Relaxed crystal structures

FeF3 (P-31c), relaxed in r2SCAN+U:
{"group": "P-31c", "cell": {"a": 4.928, "c": 9.129}, "sites": [["Fe", "2b", 0, 0, 0], ["Fe", "2d", "2/3", "1/3", 0.25], ["F", "12i", 0.3352, 0.0346, 0.1239]]}

FeF3 (P-62c), relaxed in r2SCAN+U:
{"group": "P-62c", "cell": {"a": 4.717, "c": 4.989}, "sites": [["Fe", "2c", "1/3", "2/3", 0.25], ["F", "6g", 0.3677, 0, 0]]}

FeF3 (R32), relaxed in r2SCAN+U:
{"group": "R32", "cell": {"a": 4.932, "c": 27.373}, "sites": [["Fe", "6c", 0, 0, 0.3749], ["Fe", "6c", 0, 0, 0.2084], ["F", "9d", 0.3626, 0, 0], ["F", "18f", 0.6308, -0.0027, 0.0837], ["F", "9e", 0.3721, 0, 0.5]]}

FeF3 (R32), relaxed in r2SCAN+U:
{"group": "R32", "cell": {"a": 4.91, "c": 28.575}, "sites": [["Fe", "6c", 0, 0, 0.3769], ["Fe", "6c", 0, 0, 0.2069], ["F", "9d", 0.4011, 0, 0], ["F", "18f", 0.3729, -0.0081, 0.0869], ["F", "9e", 0.6268, 0, 0.5]]}
